Relaxed structures: I41md NbP(001) on I4/mmm Hf3Te2(001)

5 cells of NbP(001) on 4 of Hf3Te2(001), with [120] along [010]; the film is strained by −1.3% and −1.3% in the plane and +1.3% along its normal. The learned potential PET-MAD placed the film on the substrate, for up to three pairs of terminations. DFT then relaxed up to 6 Å on each side of the interface, with the rest of the substrate held and the rest of the film rigid, and the same atoms of each slab alone.

The interface (24 Hf, 25 Nb, 25 P and 16 Te atoms), relaxed in r2SCAN+rVV10:
90
Lattice="7.3601 0 0 0 7.3601 0 0 0 43.2" pbc="T T F"
Te 1.845 1.838 6.702
Te 5.525 1.838 6.702
Te 1.845 5.519 6.702
Te 5.525 5.519 6.702
Hf 0.002 3.678 8.024
Hf 3.682 3.678 8.024
Hf 0.002 7.358 8.024
Hf 3.682 7.358 8.024
Hf 1.842 1.838 9.707
Hf 5.522 1.838 9.707
Hf 1.842 5.518 9.707
Hf 5.522 5.518 9.707
Hf 0 0 11.407
Hf 3.68 0 11.407
Hf 0 3.68 11.407
Hf 3.68 3.68 11.407
Te 1.84 1.84 12.722
Te 5.52 1.84 12.722
Te 1.84 5.52 12.722
Te 5.52 5.52 12.722
Te 0 0 15.805
Te 3.68 0 15.805
Te 0 3.68 15.805
Te 3.68 3.68 15.805
Hf 1.84 1.84 17.12
Hf 5.52 1.84 17.12
Hf 1.84 5.52 17.12
Hf 5.52 5.52 17.12
Hf 0.001 0 18.794
Hf 3.68 0.001 18.781
Hf 3.68 3.679 18.803
Hf 0.001 3.68 18.899
Hf 1.822 1.849 20.482
Hf 5.543 1.847 20.496
Hf 1.82 5.514 20.497
Hf 5.538 5.51 20.479
Te 3.682 0 21.638
Te 3.68 3.679 21.786
Te 0 7.359 21.775
Te 0.001 3.68 22.007
Nb 6.642 1.523 24.127
Nb 2.141 2.948 24.121
Nb 5.223 4.402 24.12
Nb 0.721 5.828 24.127
Nb 3.681 7.354 24.284
P 1.463 0.718 25.058
P 4.408 2.218 25.063
P 2.955 5.132 25.064
P 5.9 6.632 25.058
P 0.002 3.675 25.173
Nb 2.943 1.473 26.98
Nb 5.874 2.937 27.004
Nb 1.49 4.412 27.005
Nb 4.42 5.876 26.98
Nb 0.002 7.355 26.983
P 5.147 0.724 27.967
P 0.732 2.199 27.977
P 3.682 3.675 27.98
P 6.631 5.15 27.977
P 2.216 6.625 27.967
Nb 1.474 0.731 29.884
Nb 4.418 2.203 29.884
Nb 0.002 3.675 29.884
Nb 2.946 5.147 29.884
Nb 5.89 6.619 29.884
P 6.627 1.466 30.851
P 2.211 2.938 30.851
P 5.155 4.41 30.851
P 0.739 5.882 30.851
P 3.683 7.354 30.851
Nb 5.158 0.728 32.751
Nb 0.742 2.2 32.751
Nb 3.686 3.672 32.751
Nb 6.63 5.144 32.751
Nb 2.214 6.616 32.751
P 2.95 1.463 33.738
P 5.894 2.935 33.738
P 1.478 4.407 33.738
P 4.422 5.879 33.738
P 0.006 7.351 33.738
Nb 6.63 1.461 35.678
Nb 2.214 2.933 35.678
Nb 5.158 4.405 35.678
Nb 0.742 5.877 35.678
Nb 3.686 7.349 35.678
P 1.476 0.725 36.594
P 4.42 2.197 36.594
P 0.004 3.669 36.594
P 2.948 5.141 36.594
P 5.892 6.613 36.594

The strained slab of I41md NbP(001) alone (25 Nb and 25 P atoms), relaxed in r2SCAN+rVV10:
50
Lattice="7.3601 0 0 0 7.3601 0 0 0 25.6" pbc="T T F"
Nb 6.629 1.465 6.565
Nb 2.213 2.937 6.565
Nb 5.156 4.411 6.565
Nb 0.74 5.884 6.565
Nb 3.684 7.354 6.565
P 1.477 0.73 7.436
P 4.421 2.202 7.435
P 0.005 3.674 7.434
P 2.948 5.146 7.435
P 5.892 6.618 7.436
Nb 2.949 1.466 9.356
Nb 5.893 2.938 9.356
Nb 1.477 4.41 9.356
Nb 4.421 5.882 9.356
Nb 0.005 7.354 9.356
P 5.157 0.73 10.333
P 0.741 2.202 10.333
P 3.685 3.674 10.333
P 6.629 5.146 10.333
P 2.213 6.618 10.333
Nb 1.477 0.73 12.235
Nb 4.421 2.202 12.235
Nb 0.005 3.674 12.235
Nb 2.949 5.147 12.235
Nb 5.893 6.619 12.235
P 6.63 1.466 13.203
P 2.214 2.938 13.203
P 5.158 4.41 13.203
P 0.742 5.882 13.203
P 3.686 7.354 13.203
Nb 5.161 0.728 15.102
Nb 0.745 2.2 15.102
Nb 3.689 3.672 15.102
Nb 6.633 5.144 15.102
Nb 2.217 6.616 15.102
P 2.953 1.463 16.089
P 5.897 2.935 16.089
P 1.481 4.407 16.089
P 4.425 5.879 16.089
P 0.009 7.351 16.089
Nb 6.633 1.461 18.03
Nb 2.217 2.933 18.03
Nb 5.161 4.405 18.03
Nb 0.745 5.877 18.03
Nb 3.689 7.349 18.03
P 1.48 0.725 18.945
P 4.424 2.197 18.945
P 0.008 3.669 18.945
P 2.952 5.141 18.945
P 5.896 6.613 18.945
